Relaxed structures from a DFT study of interstitial H near the interface of amorphous HfO2 on amorphous In2O3

They can include metastable forms and reference structures, such as a clean host or a free molecule. Learned potentials proposed many of the starting structures, and made any amorphous part.

A periodic cell (HHf40In52O158, charge +1), relaxed in HSE06:
251
Lattice="11 0 0 0 11 0 0 0 26.2338" pbc="T T T"
O 10.866 9.486 0.013
O 9.56 7.168 0.337
Hf 7.71 8.088 0.271
O 0.006 4.512 0.402
Hf 5.804 5.33 0.381
O 5.772 9.331 0.39
In 1.877 5.578 0.502
O 4.06 6.265 0.548
O 0.998 0.862 0.57
In 9.774 0.192 0.677
O 7.685 0.876 0.751
O 2.711 3.612 1.009
O 2.694 9.77 1.079
In 3.956 8.193 1.192
In 5.679 0.253 1.434
In 0.72 2.867 1.417
O 3.769 1.262 1.636
O 6.847 6.814 1.64
O 8.637 9.384 1.667
In 10.841 8.265 1.853
O 9.847 1.923 1.97
In 7.882 2.832 2.034
O 1.75 7.251 1.967
H 8.264 5.532 2.088
O 5.695 4.527 2.233
In 2.071 0.184 2.466
O 6.106 1.927 2.654
In 4.222 3.058 2.707
O 8.53 4.813 2.684
O 1.081 4.79 2.894
O 0.278 10.062 3.019
O 1.302 1.972 3.302
O 4.35 7.512 3.309
In 7.552 9.346 3.377
O 5.643 10.219 3.359
In 6.075 6.182 3.539
In 10.274 5.356 3.709
O 10.189 7.446 3.738
In 2.389 6.434 3.755
In 10.207 1.583 4.02
O 8.201 2.311 4.142
O 3.542 4.58 4.163
O 7.249 7.662 4.411
O 2.679 10.595 4.526
In 6.316 1.049 4.617
In 1.637 3.616 4.649
O 4.323 2.092 4.672
O 10.498 3.512 4.85
In 4.26 9.121 4.799
O 7.992 10.672 4.887
In 0.795 9.572 4.99
O 2.295 8.043 5.193
O 6.369 5.129 5.397
O 1.275 5.61 5.548
In 8.97 7.534 5.614
O 10.71 0.495 5.674
In 8.232 3.682 5.704
O 9.213 5.517 5.652
In 4.783 3.789 5.853
In 3.2 0.908 6.157
O 5.111 10.806 6.191
O 6.628 2.481 6.276
O 1.816 2.558 6.418
O 10.359 8.919 6.409
O 4.662 8.019 6.575
In 9.005 10.562 6.672
In 2.601 6.765 6.949
In 10.779 4.933 6.988
O 4.163 5.296 7.218
In 5.994 6.418 7.197
O 7.614 7.9 7.161
O 9.602 3.144 7.444
In 0.343 1.591 7.534
O 4.185 2.411 7.485
O 1.891 10.935 7.635
In 5.966 1.405 7.908
In 5.713 9.4 7.882
O 7.404 10.807 8.047
O 1.564 5.032 8.122
O 10.076 6.432 8.275
O 10.13 0.123 8.387
O 1.66 7.713 8.507
In 2.947 3.64 8.592
O 7.27 5.164 8.587
In 0.407 9.328 8.598
O 4.694 10.991 9.017
In 8.298 7.19 9.053
O 5.931 7.696 9.072
O 1.497 2.186 9.369
In 8.707 3.512 9.38
In 2.667 0.384 9.632
O 6.61 2.394 9.627
In 0.683 6.083 9.683
O 9.587 8.881 9.665
O 10.458 4.372 9.999
In 8.614 10.811 9.997
O 4.056 4.252 10.17
In 6.045 4.49 10.18
O 1.396 9.979 10.432
O 9.315 1.813 10.629
O 6.677 10.015 10.782
In 5.588 0.815 10.891
In 0.358 2.902 11.11
O 7.94 7.315 11.134
In 5.682 8.019 11.142
O 3.62 1.172 11.343
O 7.828 4.263 11.315
O 3.58 7.449 11.254
O 0.468 7.168 11.413
O 1.676 4.751 11.537
O 5.746 5.924 11.704
In 9.701 8.277 11.787
In 2.002 8.602 11.866
In 3.663 5.439 11.958
O 9.037 10.279 12.054
In 8.28 2.589 12.444
O 6.765 1.16 12.501
O 0.967 1.602 12.732
In 7.668 5.898 12.712
O 10.237 3.69 12.876
In 0.226 5.519 12.929
In 3.045 2.248 13.06
O 4.443 3.721 13.107
O 5.829 8.697 13.16
In 7.212 10.246 13.241
O 0.202 9.056 13.273
In 10.489 10.996 13.329
O 9.504 6.801 13.365
O 3.111 9.104 13.542
O 9.28 1.569 14.014
O 7.19 3.452 14.174
O 1.605 3.934 14.23
O 3.976 6.104 14.151
O 3.652 1.025 14.611
Hf 0.127 2.664 14.603
O 6.738 5.997 14.556
O 0.779 6.444 14.719
Hf 4.51 8.113 14.702
O 8.745 9.3 14.672
Hf 5.408 4.324 14.795
In 2.249 10.446 14.833
O 0.512 0.558 15.126
Hf 10.44 8.034 15.112
O 6.901 0.352 15.156
Hf 2.432 5.515 15.511
Hf 7.942 2.205 15.62
O 9.68 3.63 15.658
O 1.189 8.849 15.713
O 6.171 8.41 15.812
O 3.603 3.878 15.934
O 3.862 9.765 16.07
Hf 4.931 0.626 16.2
O 5.904 2.603 16.27
O 9.227 6.529 16.258
O 3.326 7.206 16.31
Hf 7.151 6.835 16.429
Hf 8.086 10.07 16.485
O 9.145 0.825 16.598
O 0.896 2.455 16.606
O 5.715 5.356 16.688
O 10.033 9.346 16.901
Hf 9.392 4.739 17.288
Hf 0.091 0.78 17.404
O 1.742 5.067 17.365
Hf 2.255 8.532 17.377
O 8.035 3.238 17.473
O 6.253 10.709 17.479
O 3.663 1.17 17.633
Hf 2.574 3.138 17.644
O 7.821 8.369 17.756
O 1.51 10.423 17.88
Hf 6.236 3.987 17.993
O 0.655 7.49 18.138
O 7.642 5.615 18.243
O 4.399 3.442 18.568
O 10.607 4.444 18.788
Hf 9.9 8.606 18.812
O 8.483 10.363 18.837
O 1.501 1.681 18.953
O 10.087 1.535 19.064
Hf 6.573 9.667 19.124
O 3.178 9.054 19.179
Hf 2.921 0.156 19.366
Hf 1.202 5.819 19.361
O 5.839 7.838 19.382
O 2.131 3.893 19.639
O 3.129 6.288 19.572
O 9.036 7.188 19.923
O 4.97 10.717 19.919
Hf 0.237 2.917 20.138
O 6.143 4.437 20.09
Hf 7.141 6.38 20.217
O 10.492 9.872 20.263
Hf 8.953 0.563 20.455
Hf 4.098 3.649 20.535
Hf 4.017 7.683 20.495
O 7.219 1.771 20.646
O 0.485 7.393 20.652
O 3.669 1.682 20.809
O 7.188 10.215 21.083
O 0.276 4.875 21.193
O 1.925 10.731 21.218
O 8.423 5.11 21.306
O 9.599 2.435 21.376
Hf 5.632 0.749 21.541
O 5.465 6.638 21.478
Hf 0.834 9.071 21.728
Hf 9.903 6.499 21.85
Hf 7.433 3.477 21.862
O 1.098 2.438 21.999
O 3.196 4.679 21.996
O 7.794 7.546 22.044
O 2.774 8.079 22.034
O 5.375 2.828 22.165
O 9.33 0.073 22.41
O 10.011 8.474 22.66
Hf 2.488 1.049 22.803
O 4.274 10.899 22.754
Hf 8.053 9.507 22.91
Hf 1.328 4.403 23.006
O 6.431 4.781 23.211
O 0.707 6.431 23.168
Hf 10.228 1.741 23.308
Hf 6.395 6.808 23.364
O 6.793 0.303 23.573
O 8.21 2.776 23.56
O 6.137 8.836 23.64
Hf 4.422 4.374 23.65
O 0.829 0.564 23.841
O 2.997 2.793 23.828
O 1.14 9.001 23.838
O 4.483 6.434 23.893
O 10.781 3.595 24.012
O 9.312 6.208 23.95
Hf 2.576 7.282 23.981
O 2.496 5.182 24.526
Hf 4.999 10.263 24.556
Hf 10.467 7.824 24.715
O 8.57 8.937 24.819
O 3.144 0.425 24.853
O 3.481 8.87 24.997
O 9.345 1.114 25.066
Hf 7.401 1.71 25.1
In 9.431 4.638 25.308
O 6.851 6.577 25.377
O 5.022 3.798 25.518
Hf 1.704 10.167 25.505
O 5.468 1.026 25.639
O 1.261 7.267 25.614
In 3.561 2.207 25.893
O 7.757 3.666 26.227

A periodic cell (HHf40In52O158, charge -1), relaxed in HSE06:
251
Lattice="11 0 0 0 11 0 0 0 26.2338" pbc="T T T"
O 10.862 9.503 0.014
O 9.518 7.08 0.187
Hf 7.684 8.15 0.216
O 5.907 9.513 0.2
Hf 5.475 5.588 0.306
O 0.043 4.565 0.397
O 3.807 6.57 0.541
In 9.87 0.284 0.601
O 1.053 0.846 0.589
In 1.793 5.739 0.58
O 7.789 0.875 0.682
O 2.731 3.68 0.996
O 2.75 9.65 1.122
In 5.785 0.334 1.43
In 0.785 2.915 1.419
O 3.806 1.262 1.618
O 6.372 7.2 1.577
In 4.323 8.33 1.604
O 8.658 9.143 1.708
O 9.901 2.023 1.916
In 10.678 8.326 1.915
In 7.944 2.936 2.018
O 5.515 4.667 2.065
O 1.448 7.235 2.092
In 2.129 0.14 2.46
O 6.114 2.103 2.595
In 4.205 3.078 2.682
H 7.286 0.078 2.819
O 0.984 4.75 2.936
O 8.227 4.812 2.956
O 5.178 9.77 3.026
O 0.172 10.191 3.053
O 1.354 1.948 3.288
In 7.32 9.343 3.328
In 6.393 5.989 3.434
O 4.218 7.255 3.517
In 10.11 5.332 3.613
In 2.28 6.407 3.802
O 10.164 7.436 3.823
In 10.282 1.483 3.929
O 8.262 2.123 4.133
O 3.48 4.393 4.197
O 7.216 7.625 4.361
O 2.591 10.557 4.53
In 6.435 1.086 4.573
O 4.448 1.935 4.67
In 1.562 3.581 4.672
O 10.434 3.455 4.816
In 4.136 8.986 4.843
In 0.712 9.562 5.001
O 7.686 10.439 5.127
O 2.172 8.043 5.278
O 6.384 5.024 5.403
In 8.29 3.632 5.597
O 1.324 5.559 5.606
In 8.915 7.549 5.583
O 10.635 0.48 5.689
O 9.21 5.517 5.679
In 4.784 3.7 5.818
In 3.199 0.833 6.135
O 4.985 10.604 6.207
O 6.707 2.421 6.302
O 1.825 2.495 6.418
O 10.303 8.914 6.467
O 4.566 7.864 6.647
In 8.95 10.564 6.705
In 10.762 4.974 6.991
In 2.618 6.731 6.992
O 7.549 7.824 7.143
O 4.161 5.173 7.243
In 5.988 6.321 7.154
In 0.317 1.584 7.526
O 4.191 2.331 7.469
O 9.649 3.153 7.471
O 1.846 10.903 7.656
In 5.66 9.339 7.849
In 5.975 1.368 7.92
O 7.361 10.761 8.134
O 1.542 5.004 8.16
O 10.045 6.419 8.327
O 10.095 0.132 8.405
In 2.966 3.619 8.547
O 1.64 7.691 8.54
O 7.258 5.144 8.618
In 0.384 9.319 8.574
In 8.252 7.194 9.052
O 5.941 7.696 9.102
O 4.68 10.963 9.054
O 1.494 2.183 9.372
In 8.714 3.54 9.371
In 2.649 0.374 9.627
O 6.587 2.375 9.645
In 0.669 6.082 9.698
O 9.563 8.877 9.671
In 8.599 10.814 10.006
O 10.431 4.402 10.083
O 4.036 4.221 10.174
In 6.026 4.462 10.19
O 1.368 9.978 10.44
O 9.308 1.826 10.633
In 5.563 0.814 10.902
O 6.664 10.014 10.888
In 0.362 2.897 11.104
O 7.93 7.317 11.151
In 5.672 8.019 11.155
O 7.813 4.261 11.324
O 3.572 7.446 11.263
O 3.593 1.16 11.363
O 0.467 7.166 11.433
O 1.679 4.74 11.566
O 5.734 5.915 11.706
In 9.695 8.278 11.782
In 1.995 8.607 11.86
In 3.658 5.433 11.952
O 9.044 10.288 12.054
In 8.279 2.588 12.439
O 6.745 1.184 12.513
O 0.957 1.601 12.732
In 7.663 5.896 12.709
O 10.236 3.688 12.895
In 0.213 5.519 12.924
In 3.036 2.262 13.063
O 4.451 3.72 13.11
O 5.823 8.678 13.184
In 7.196 10.248 13.213
In 10.493 0.004 13.321
O 0.194 9.06 13.28
O 9.499 6.803 13.368
O 3.106 9.11 13.539
O 9.276 1.57 14.013
O 7.199 3.467 14.178
O 1.618 3.919 14.234
O 3.977 6.104 14.151
O 3.649 1.03 14.609
Hf 0.124 2.666 14.603
O 6.739 6.006 14.555
O 0.778 6.438 14.716
Hf 4.504 8.111 14.703
O 8.732 9.291 14.67
Hf 5.411 4.331 14.794
In 2.248 10.45 14.832
O 6.903 0.356 15.149
O 0.512 0.561 15.122
Hf 10.442 8.04 15.108
Hf 2.432 5.517 15.508
Hf 7.943 2.212 15.617
O 9.684 3.635 15.663
O 1.198 8.847 15.708
O 6.149 8.408 15.826
O 3.611 3.885 15.927
O 3.859 9.771 16.071
Hf 4.933 0.636 16.195
O 9.233 6.535 16.25
O 5.906 2.609 16.262
O 3.325 7.206 16.311
Hf 7.155 6.845 16.425
Hf 8.092 10.081 16.478
O 9.153 0.835 16.586
O 0.907 2.461 16.599
O 5.716 5.367 16.684
O 10.041 9.351 16.884
Hf 9.393 4.753 17.287
Hf 0.103 0.792 17.401
O 1.75 5.073 17.357
Hf 2.27 8.545 17.378
O 8.036 3.246 17.47
O 6.257 10.727 17.473
O 3.672 1.182 17.625
Hf 2.583 3.146 17.642
O 7.82 8.383 17.739
O 1.522 10.436 17.868
Hf 6.242 4.004 17.994
O 0.668 7.503 18.125
O 7.648 5.63 18.231
O 4.407 3.457 18.553
O 10.619 4.469 18.775
Hf 9.925 8.63 18.808
O 8.496 10.377 18.809
O 1.514 1.695 18.944
O 10.101 1.566 19.033
Hf 6.581 9.681 19.116
O 3.176 9.063 19.186
Hf 2.934 0.168 19.379
Hf 1.214 5.846 19.363
O 5.84 7.853 19.376
O 2.142 3.915 19.623
O 3.143 6.311 19.562
O 9.047 7.21 19.887
O 4.974 10.71 19.923
Hf 0.256 2.944 20.128
O 6.135 4.479 20.07
Hf 7.143 6.412 20.22
O 10.517 9.908 20.233
Hf 8.956 0.601 20.424
Hf 4.103 3.664 20.526
Hf 4.032 7.695 20.511
O 7.217 1.796 20.59
O 0.5 7.43 20.637
O 3.683 1.702 20.769
O 7.207 10.245 21.044
O 0.298 4.921 21.168
O 1.942 10.756 21.211
O 9.607 2.481 21.319
O 8.435 5.136 21.264
Hf 5.642 0.767 21.546
O 5.477 6.67 21.512
Hf 0.855 9.103 21.731
Hf 7.449 3.493 21.818
Hf 9.9 6.538 21.83
O 1.112 2.49 21.987
O 3.21 4.714 21.975
O 7.804 7.589 21.983
O 2.784 8.066 22.041
O 5.383 2.847 22.131
O 9.338 0.124 22.361
O 10.015 8.529 22.623
O 4.269 10.959 22.749
Hf 2.487 1.075 22.835
Hf 8.049 9.564 22.882
Hf 1.318 4.462 23.015
O 6.455 4.787 23.163
O 0.655 6.469 23.192
Hf 10.243 1.806 23.272
Hf 6.504 6.803 23.387
O 6.791 0.309 23.508
O 8.211 2.744 23.468
Hf 4.443 4.4 23.62
O 6.161 8.832 23.611
O 0.828 0.616 23.808
O 3.021 2.82 23.827
O 1.154 9.045 23.815
O 9.215 6.277 23.854
O 10.747 3.683 23.988
O 4.586 6.431 24.017
Hf 2.63 7.325 24.015
O 2.509 5.24 24.484
Hf 5.053 10.304 24.564
Hf 10.463 7.88 24.673
O 8.578 8.994 24.785
O 3.149 0.439 24.901
O 3.525 8.941 24.881
O 9.395 1.13 24.988
Hf 7.464 1.783 25.1
In 9.433 4.83 25.368
O 6.903 6.531 25.41
O 4.987 3.913 25.509
O 5.516 1.146 25.606
O 1.276 7.384 25.589
Hf 1.797 10.077 25.576
In 3.598 2.243 25.895
O 7.933 3.578 26.159

A periodic cell (HHf40In52O158, charge -1), relaxed in HSE06:
251
Lattice="11 0 0 0 11 0 0 0 26.2338" pbc="T T T"
O 9.451 7.141 0.3
Hf 7.643 8.048 0.264
O 5.63 9.342 0.288
Hf 5.511 5.484 0.368
O 7.647 0.49 0.484
O 0.903 0.81 0.48
O 10.783 4.518 0.503
In 9.711 0.145 0.579
O 3.768 6.335 0.588
In 1.656 5.614 0.728
O 2.501 3.603 0.817
O 2.648 9.879 1.006
In 0.604 2.771 1.193
In 3.838 8.261 1.299
In 5.694 0.188 1.362
O 3.785 1.29 1.615
O 6.444 7.046 1.622
O 8.637 9.238 1.72
O 9.714 1.893 1.844
O 1.531 7.474 1.87
In 10.669 8.392 1.91
In 7.867 3.042 2.009
O 5.753 4.381 1.998
In 2.041 0.231 2.434
O 6.271 1.812 2.517
In 4.416 2.913 2.739
O 8.301 4.926 2.79
O 1.051 5.06 2.902
O 1.223 2.051 3.137
O 0.184 10.262 3.101
O 3.821 7.863 3.333
O 5.676 10.208 3.35
In 7.471 9.203 3.399
In 6.572 5.922 3.455
In 10.099 5.361 3.589
In 1.89 6.915 3.836
In 10.203 1.544 3.872
O 10.536 7.449 3.87
O 8.233 2.357 4.096
O 3.549 4.243 4.056
O 7.647 7.483 4.351
In 1.615 3.692 4.502
H 5.167 6.013 4.458
O 2.672 10.805 4.508
In 6.586 0.994 4.557
O 4.769 2.019 4.766
O 10.527 3.514 4.752
O 8.144 10.558 4.781
In 4.167 9.199 4.86
In 0.762 9.882 5.122
O 2.142 8.331 5.454
O 9.354 5.54 5.643
O 1.521 5.684 5.582
O 10.694 0.705 5.699
In 4.739 3.911 5.74
In 8.454 3.538 5.822
In 9.168 7.584 5.764
O 6.665 4.63 5.93
In 3.347 0.997 6.156
O 5.095 10.672 6.25
O 1.966 2.665 6.363
O 7.52 1.704 6.508
O 10.314 9.151 6.52
O 4.662 7.932 6.589
In 8.893 10.894 6.696
In 10.943 5.052 6.915
In 2.729 6.884 7.001
O 7.607 7.796 7.15
O 4.199 5.298 7.242
In 6.097 6.305 7.197
O 4.403 2.475 7.425
In 0.444 1.7 7.518
O 9.856 3.283 7.537
O 1.927 0.035 7.603
In 6.087 1.36 7.941
In 5.675 9.336 7.904
O 1.627 5.097 8.176
O 10.105 6.514 8.207
O 7.406 10.614 8.231
O 10.149 0.26 8.409
In 3.068 3.705 8.507
O 1.684 7.813 8.53
In 0.385 9.424 8.533
O 7.401 5.173 8.751
O 4.706 0.013 9.046
In 8.307 7.242 9.071
O 5.958 7.66 9.103
O 1.584 2.273 9.354
In 8.846 3.66 9.433
In 2.688 0.433 9.636
In 0.686 6.219 9.621
O 6.62 2.359 9.692
O 9.635 8.905 9.685
In 8.663 10.85 10.003
O 4.106 4.267 10.157
In 6.099 4.438 10.24
O 10.517 4.558 10.202
O 1.405 10.027 10.418
O 9.391 1.905 10.629
In 5.581 0.833 10.931
O 6.633 10.001 10.94
In 0.441 2.942 11.117
O 7.98 7.349 11.16
O 3.601 7.441 11.237
In 5.691 8.018 11.164
O 3.611 1.189 11.385
O 7.873 4.279 11.387
O 0.534 7.165 11.429
O 1.778 4.652 11.685
O 5.781 5.926 11.724
In 9.749 8.294 11.787
In 2.042 8.632 11.823
In 3.712 5.433 11.961
O 9.068 10.307 12.031
O 6.807 1.18 12.513
In 8.331 2.589 12.458
O 0.969 1.582 12.728
In 7.693 5.932 12.728
O 10.281 3.678 12.925
In 0.243 5.513 12.887
In 3.035 2.295 13.095
O 4.513 3.697 13.105
O 5.855 8.63 13.212
In 7.21 10.227 13.195
In 10.528 0.002 13.298
O 0.224 9.059 13.262
O 9.543 6.806 13.363
O 3.133 9.086 13.523
O 9.296 1.538 14.021
O 7.222 3.427 14.205
O 3.995 6.077 14.15
O 1.67 3.835 14.278
O 3.656 1.004 14.604
Hf 0.138 2.634 14.615
O 6.766 5.968 14.57
O 0.793 6.385 14.71
Hf 4.52 8.085 14.707
O 8.745 9.25 14.654
Hf 5.442 4.289 14.797
In 2.26 10.416 14.817
O 6.904 0.305 15.141
O 0.526 0.523 15.125
Hf 10.448 7.997 15.102
Hf 2.452 5.47 15.501
Hf 7.948 2.155 15.621
O 9.687 3.585 15.671
O 1.205 8.807 15.691
O 6.162 8.369 15.844
O 3.639 3.844 15.938
O 3.865 9.729 16.056
Hf 4.934 0.593 16.186
O 9.231 6.494 16.248
O 5.912 2.554 16.268
O 3.335 7.162 16.313
Hf 7.153 6.796 16.442
Hf 8.086 10.019 16.465
O 9.15 0.77 16.582
O 0.897 2.411 16.615
O 5.719 5.318 16.693
O 10.037 9.296 16.884
Hf 9.381 4.705 17.277
O 1.752 5.021 17.343
Hf 0.095 0.726 17.387
Hf 2.253 8.479 17.369
O 8.035 3.191 17.476
O 6.253 10.672 17.463
O 3.656 1.12 17.614
Hf 2.584 3.09 17.625
O 7.827 8.326 17.748
O 1.506 10.367 17.869
Hf 6.24 3.945 17.992
O 0.647 7.436 18.099
O 7.642 5.575 18.244
O 4.412 3.372 18.553
O 10.612 4.403 18.747
Hf 9.905 8.561 18.809
O 8.477 10.32 18.805
O 1.502 1.625 18.94
O 10.083 1.491 19.023
Hf 6.564 9.619 19.101
O 3.175 9.011 19.162
Hf 1.2 5.778 19.334
Hf 2.917 0.102 19.359
O 5.82 7.791 19.369
O 3.111 6.28 19.534
O 2.135 3.849 19.598
O 9 7.168 19.909
O 4.964 10.662 19.907
Hf 0.235 2.873 20.094
O 6.121 4.413 20.076
Hf 7.11 6.351 20.23
O 10.479 9.845 20.244
Hf 8.941 0.524 20.416
Hf 4.1 3.578 20.517
Hf 3.994 7.649 20.505
O 7.201 1.722 20.594
O 0.446 7.378 20.597
O 3.642 1.622 20.795
O 7.185 10.161 21.04
O 0.27 4.841 21.126
O 1.909 10.668 21.189
O 9.589 2.402 21.311
O 8.421 5.064 21.263
Hf 5.637 0.688 21.545
O 5.434 6.622 21.497
Hf 0.808 9.026 21.729
Hf 7.421 3.431 21.816
Hf 9.88 6.463 21.819
O 3.2 4.661 21.913
O 1.079 2.402 21.952
O 7.76 7.503 22.02
O 2.729 8.016 22.032
O 5.374 2.769 22.122
O 9.304 0.041 22.367
O 9.964 8.438 22.632
O 4.236 10.845 22.717
Hf 2.492 1.019 22.761
Hf 1.316 4.375 22.95
Hf 8.017 9.477 22.881
O 6.417 4.751 23.144
O 0.652 6.383 23.093
Hf 10.22 1.718 23.245
Hf 6.408 6.768 23.389
O 6.75 0.256 23.477
O 8.209 2.712 23.477
Hf 4.394 4.372 23.603
O 6.09 8.797 23.612
O 3.001 2.769 23.745
O 0.816 0.504 23.764
O 1.068 8.926 23.837
O 9.238 6.162 23.904
O 10.787 3.565 23.998
O 4.503 6.419 23.974
Hf 2.521 7.222 24.005
O 2.498 5.152 24.386
Hf 4.943 10.22 24.555
Hf 10.395 7.774 24.714
O 3.108 0.437 24.818
O 8.486 8.891 24.789
O 3.385 8.871 24.944
O 9.376 1.084 24.974
Hf 7.398 1.635 25.054
In 9.357 4.586 25.251
O 6.842 6.483 25.403
Hf 1.648 10.179 25.438
O 4.949 3.874 25.487
O 1.14 7.094 25.549
O 5.426 1.057 25.564
In 3.552 2.241 25.851
O 7.837 3.424 26.125
O 10.815 9.442 26.202

A periodic cell (HHf40In52O158, net moment 1 μB), relaxed in HSE06:
251
Lattice="11 0 0 0 11 0 0 0 26.2338" pbc="T T T"
O 10.873 9.501 0.015
Hf 7.685 8.108 0.224
O 5.857 9.442 0.199
Hf 5.44 5.537 0.318
O 9.505 7.176 0.304
O 10.989 4.558 0.448
O 1.086 0.833 0.517
In 9.866 0.251 0.558
O 3.781 6.511 0.648
O 7.768 0.764 0.679
In 1.728 5.765 0.804
O 2.731 3.683 0.966
O 2.811 9.733 1.09
In 5.732 0.271 1.335
In 0.812 2.849 1.26
In 4.311 8.355 1.489
O 3.819 1.278 1.581
O 6.346 7.188 1.701
O 9.931 1.975 1.811
O 8.55 9.217 1.781
In 7.953 2.81 1.916
In 10.57 8.433 1.931
O 1.404 7.526 2.019
O 5.639 4.542 2.054
In 2.118 0.176 2.428
O 6.184 1.873 2.588
O 8.383 4.778 2.591
In 4.269 3.015 2.681
O 1.067 5.014 2.917
O 5.291 9.777 3.019
O 0.155 10.325 3.125
O 1.407 2.058 3.188
In 6.743 5.724 3.395
In 7.234 9.073 3.353
In 10.092 5.232 3.547
O 3.835 7.422 3.511
H 4.13 6.509 3.651
In 10.336 1.514 3.829
In 1.601 6.909 3.94
O 10.322 7.366 3.858
O 8.309 2.228 4.032
O 3.602 4.426 4.105
O 7.329 7.383 4.426
O 2.656 10.712 4.494
In 6.526 1.094 4.593
In 1.658 3.72 4.576
O 4.617 1.999 4.713
O 10.545 3.469 4.711
O 7.784 10.434 4.809
In 4.09 9.133 4.93
In 0.733 9.906 5.178
O 6.543 4.771 5.417
O 2.086 8.301 5.458
O 9.284 5.467 5.62
O 1.4 5.663 5.641
O 10.592 0.673 5.697
In 8.441 3.506 5.723
In 9.052 7.524 5.688
In 4.71 3.828 5.774
In 3.292 0.952 6.156
O 5.032 10.637 6.211
O 1.929 2.625 6.378
O 7.367 1.827 6.454
O 10.222 9.093 6.452
O 4.603 7.888 6.594
In 8.821 10.797 6.636
In 10.849 5.031 7.006
In 2.679 6.82 7.055
O 7.585 7.768 7.143
O 4.219 5.26 7.23
In 6.064 6.311 7.175
O 4.37 2.446 7.426
In 0.376 1.655 7.525
O 9.783 3.227 7.484
O 1.857 10.979 7.554
In 5.63 9.33 7.912
In 6.049 1.348 7.966
O 1.631 5.077 8.177
O 7.352 10.628 8.169
O 10.097 6.513 8.261
O 10.079 0.199 8.37
In 3.022 3.641 8.541
In 0.314 9.357 8.548
O 7.32 5.113 8.628
O 1.648 7.778 8.561
O 4.657 10.989 9.032
In 8.283 7.208 9.07
O 5.936 7.648 9.094
O 1.545 2.218 9.347
In 8.765 3.553 9.395
In 2.64 0.381 9.63
O 6.616 2.353 9.69
In 0.709 6.137 9.698
O 9.568 8.889 9.69
In 8.614 10.821 9.999
O 10.479 4.451 10.061
O 4.076 4.229 10.169
In 6.067 4.451 10.209
O 1.347 10.002 10.422
O 9.352 1.848 10.635
In 5.554 0.81 10.936
O 6.632 10 10.892
In 0.395 2.931 11.107
O 7.948 7.318 11.155
O 3.58 7.439 11.24
In 5.677 8.008 11.163
O 7.852 4.266 11.342
O 3.585 1.154 11.374
O 0.482 7.178 11.444
O 1.704 4.745 11.574
O 5.755 5.91 11.713
In 9.707 8.285 11.8
In 2.014 8.621 11.835
In 3.682 5.427 11.959
O 9.044 10.292 12.049
In 8.297 2.579 12.445
O 6.771 1.168 12.522
O 0.966 1.598 12.72
In 7.681 5.899 12.72
O 10.261 3.689 12.894
In 0.232 5.522 12.924
In 3.044 2.257 13.088
O 4.479 3.7 13.105
O 5.841 8.648 13.199
In 7.205 10.228 13.216
In 10.525 0.012 13.283
O 0.207 9.064 13.282
O 9.519 6.8 13.375
O 3.12 9.081 13.53
O 9.298 1.556 14.011
O 7.217 3.439 14.187
O 1.652 3.881 14.232
O 3.987 6.081 14.151
O 3.662 0.998 14.611
Hf 0.14 2.65 14.601
O 6.753 5.977 14.561
O 0.788 6.404 14.73
Hf 4.517 8.087 14.707
O 8.73 9.248 14.672
Hf 5.432 4.298 14.794
In 2.258 10.414 14.825
O 0.529 0.538 15.114
Hf 10.449 8.017 15.107
O 6.916 0.325 15.15
Hf 2.449 5.486 15.509
Hf 7.96 2.177 15.618
O 9.7 3.61 15.664
O 1.211 8.812 15.712
O 6.159 8.372 15.843
O 3.628 3.85 15.929
O 3.869 9.737 16.068
Hf 4.946 0.601 16.191
O 5.923 2.573 16.267
O 9.245 6.506 16.26
O 3.342 7.169 16.319
Hf 7.165 6.807 16.429
Hf 8.099 10.043 16.471
O 9.166 0.793 16.58
O 0.918 2.431 16.6
O 5.731 5.328 16.688
O 10.05 9.313 16.884
Hf 9.407 4.72 17.288
Hf 0.118 0.747 17.378
O 1.77 5.039 17.363
Hf 2.278 8.501 17.38
O 8.055 3.21 17.472
O 6.266 10.678 17.466
O 3.682 1.14 17.623
Hf 2.6 3.106 17.631
O 7.832 8.338 17.753
O 1.534 10.39 17.87
Hf 6.259 3.962 17.99
O 0.676 7.463 18.143
O 7.658 5.591 18.244
O 4.426 3.407 18.553
O 10.634 4.423 18.774
Hf 9.919 8.578 18.8
O 8.5 10.333 18.803
O 1.526 1.645 18.938
O 10.114 1.507 19.022
Hf 6.588 9.627 19.103
O 3.189 9.009 19.197
Hf 2.941 0.117 19.362
Hf 1.23 5.796 19.362
O 5.85 7.799 19.408
O 2.156 3.862 19.619
O 3.158 6.258 19.584
O 9.058 7.158 19.906
O 4.988 10.68 19.896
Hf 0.267 2.89 20.104
O 6.152 4.429 20.082
Hf 7.153 6.361 20.231
O 10.511 9.84 20.244
Hf 8.974 0.539 20.408
Hf 4.116 3.609 20.516
Hf 4.036 7.645 20.534
O 7.234 1.739 20.584
O 0.511 7.371 20.665
O 3.679 1.646 20.784
O 7.212 10.177 21.041
O 0.307 4.861 21.167
O 1.946 10.688 21.204
O 9.628 2.414 21.309
O 8.45 5.082 21.287
Hf 5.657 0.715 21.517
O 5.486 6.619 21.552
Hf 0.854 9.045 21.744
Hf 7.453 3.44 21.807
Hf 9.915 6.482 21.839
O 1.117 2.421 21.978
O 3.228 4.664 21.956
O 7.824 7.519 22.014
O 5.4 2.791 22.124
O 2.783 8.003 22.072
O 9.349 0.053 22.353
O 10.019 8.463 22.658
O 4.281 10.872 22.708
Hf 2.514 1.021 22.789
Hf 8.06 9.493 22.869
Hf 1.34 4.399 22.992
Hf 10.272 1.724 23.231
O 6.474 4.73 23.186
O 0.638 6.389 23.202
Hf 6.516 6.74 23.412
O 6.798 0.247 23.484
O 8.239 2.684 23.451
Hf 4.445 4.365 23.61
O 6.165 8.772 23.613
O 0.857 0.522 23.784
O 3.039 2.768 23.801
O 9.211 6.212 23.934
O 1.145 8.953 23.852
O 10.796 3.575 24.008
Hf 2.611 7.242 24.042
O 4.61 6.385 24.092
O 2.546 5.176 24.42
Hf 5.035 10.242 24.513
Hf 10.463 7.805 24.714
O 8.555 8.944 24.805
O 3.172 0.406 24.85
O 3.509 8.883 24.909
O 9.401 1.046 24.951
Hf 7.472 1.672 25.035
In 9.448 4.65 25.305
O 4.986 3.878 25.517
O 6.876 6.5 25.484
Hf 1.797 10.083 25.522
O 5.513 1.085 25.557
O 1.246 7.238 25.604
In 3.594 2.23 25.855
O 7.925 3.449 26.088
